Relaxed crystal structures

Ca3BC2 (P4/mmm), relaxed in r2SCAN:
{"group": "P4/mmm", "cell": {"a": 3.703, "c": 8.024}, "sites": [["B", "1a", 0, 0, 0], ["C", "2g", 0, 0, 0.1824], ["Ca", "2h", 0.5, 0.5, 0.1956], ["Ca", "1b", 0, 0, 0.5]]}

Ca3BC2 (P42/mnm), relaxed in PBEsol:
{"group": "P4_2/mnm", "cell": {"a": 5.644, "c": 6.321}, "sites": [["B", "2a", 0, 0, 0], ["C", "4f", 0.1863, 0.1863, 0], ["Ca", "2b", 0, 0, 0.5], ["Ca", "4d", 0, 0.5, 0.25]]}

Sc3BC2 (P4/mmm), relaxed in r2SCAN:
{"group": "P4/mmm", "cell": {"a": 3.323, "c": 7.467}, "sites": [["B", "1a", 0, 0, 0], ["C", "2g", 0, 0, 0.202], ["Sc", "2h", 0.5, 0.5, 0.2044], ["Sc", "1b", 0, 0, 0.5]]}

Li3CaC2 (P4/mmm), relaxed in PBEsol:
{"group": "P4/mmm", "cell": {"a": 4.114, "c": 5.187}, "sites": [["Ca", "1a", 0, 0, 0], ["Li", "1c", 0.5, 0.5, 0], ["Li", "2e", 0, 0.5, 0.5], ["C", "2h", 0.5, 0.5, 0.3714]]}

Li3CaC2 (P-1), relaxed in r2SCAN:
{"group": "P-1", "cell": {"a": 3.664, "b": 7.334, "c": 7.65, "alpha": 73.88, "beta": 77.8, "gamma": 88.32}, "sites": [["Li", "2i", 0.0449, 0.3346, 0.2185], ["Li", "2i", 0.1819, 0.053, 0.1266], ["Li", "2i", 0.2679, 0.6482, 0.1266], ["Ca", "2i", 0.4576, 0.233, 0.5563], ["C", "2i", 0.0339, 0.0419, 0.4117], ["C", "2i", 0.0464, 0.5072, 0.4119]]}

Ti3BC2 (R-3m), relaxed in r2SCAN:
{"group": "R-3m", "cell": {"a": 3.068, "c": 46.559}, "sites": [["Ti", "6c", 0, 0, 0.0358], ["Ti", "6c", 0, 0, 0.4204], ["Ti", "6c", 0, 0, 0.1947], ["B", "6c", 0, 0, 0.3341], ["C", "6c", 0, 0, 0.272], ["C", "6c", 0, 0, 0.116]]}

V3BC2 (P-3m1), relaxed in r2SCAN:
{"group": "P-3m1", "cell": {"a": 2.926, "c": 14.74}, "sites": [["V", "2c", 0, 0, 0.1059], ["V", "2d", "1/3", "2/3", 0.2687], ["V", "2d", "1/3", "2/3", 0.5751], ["B", "2d", "1/3", "2/3", 0.0013], ["C", "2d", "1/3", "2/3", 0.8129], ["C", "2c", 0, 0, 0.3525]]}

Li3BaC2 (C2/m), relaxed in PBEsol:
{"group": "C2/m", "cell": {"a": 14.444, "b": 4.335, "c": 7.857, "beta": 108.79}, "sites": [["Li", "4i", 0.1377, 0, 0.3313], ["Li", "4i", 0.1942, 0, 0.0685], ["Li", "4i", 0.1986, 0, 0.6549], ["Ba", "4i", 0.4624, 0, 0.2282], ["C", "4i", 0.0446, 0, 0.0519], ["C", "4i", 0.045, 0, 0.5032]]}

K3PdC2 (Pmmm), relaxed in PBEsol:
{"group": "Pmmm", "cell": {"a": 4.737, "b": 7.863, "c": 5.186}, "sites": [["Pd", "1a", 0, 0, 0], ["C", "2q", 0, 0, 0.3775], ["K", "2p", 0.5, 0.2012, 0.5], ["K", "1e", 0, 0.5, 0]]}

K3PdC2 (P-31m), relaxed in r2SCAN:
{"group": "P-31m", "cell": {"a": 8.93, "c": 5.284}, "sites": [["K", "6k", 0.3412, 0, 0.2738], ["Pd", "2c", "1/3", "2/3", 0], ["C", "4h", "1/3", "2/3", 0.3803]]}

K3PtC2 (P-31m), relaxed in r2SCAN:
{"group": "P-31m", "cell": {"a": 8.96, "c": 5.223}, "sites": [["K", "6k", 0.3419, 0, 0.2715], ["Pt", "2c", "1/3", "2/3", 0], ["C", "4h", "1/3", "2/3", 0.3784]]}

Cs3PdC2 (P-31m), relaxed in r2SCAN:
{"group": "P-31m", "cell": {"a": 9.981, "c": 5.306}, "sites": [["Cs", "6k", 0.3431, 0, 0.2734], ["Pd", "2c", "1/3", "2/3", 0], ["C", "4h", "1/3", "2/3", 0.3807]]}

Cs3PdC2 (P6322), relaxed in r2SCAN:
{"group": "P6_322", "cell": {"a": 9.996, "c": 5.311}, "sites": [["Cs", "6g", 0.3452, 0, 0], ["Pd", "2c", "1/3", "2/3", 0.25], ["C", "4f", "1/3", "2/3", 0.6308]]}

Cs3PtC2 (P-31m), relaxed in PBEsol:
{"group": "P-31m", "cell": {"a": 9.772, "c": 5.221}, "sites": [["Cs", "6k", 0.3426, 0, 0.2693], ["Pt", "2c", "1/3", "2/3", 0], ["C", "4h", "1/3", "2/3", 0.3775]]}

Na3PdC2 (P-31m), relaxed in r2SCAN:
{"group": "P-31m", "cell": {"a": 7.595, "c": 5.252}, "sites": [["Na", "6k", 0.331, 0, 0.2659], ["Pd", "2c", "1/3", "2/3", 0], ["C", "4h", "1/3", "2/3", 0.3798]]}
